Relaxed structures from a DFT study of gaseous GaMe(OH); name: hydroxo(methyl)gallium

They can include metastable forms and fragments. An ion may have rearranged or come apart. Learned potentials proposed many of the starting structures.

The neutral form of GaMe(OH) (1 C, 1 Ga, 4 H and 1 O atoms, doublet), relaxed in ωB97X-D3(BJ):
7
pbc="F F F"
Ga -0.499 -0.926 0.184
C 0.227 0.494 -1.01
H 0.859 1.149 -0.406
H 0.806 0.059 -1.826
H -0.599 1.07 -1.433
O -0.227 -0.594 1.94
H -0.568 -1.251 2.551

The cation of GaMe(OH) (1 C, 1 Ga, 4 H and 1 O atoms, charge +1, singlet), relaxed in ωB97X-D3(BJ):
7
pbc="F F F"
Ga -0.158 -0.305 0.564
C 0.226 0.487 -1.122
H 1.155 1.052 -1.037
H 0.333 -0.313 -1.857
H -0.6 1.146 -1.391
O -0.606 -1.15 1.971
H -0.35 -0.917 2.871

The anion of GaMe(OH) (1 C, 1 Ga, 4 H and 1 O atoms, charge -1, singlet), relaxed in ωB97X-D3(BJ):
7
pbc="F F F"
Ga -0.075 -1.295 0.156
C 0.266 0.426 -0.954
H 1.062 1.014 -0.476
H 0.554 0.227 -1.995
H -0.643 1.043 -0.952
O -0.486 -0.372 1.781
H -0.679 -1.042 2.44
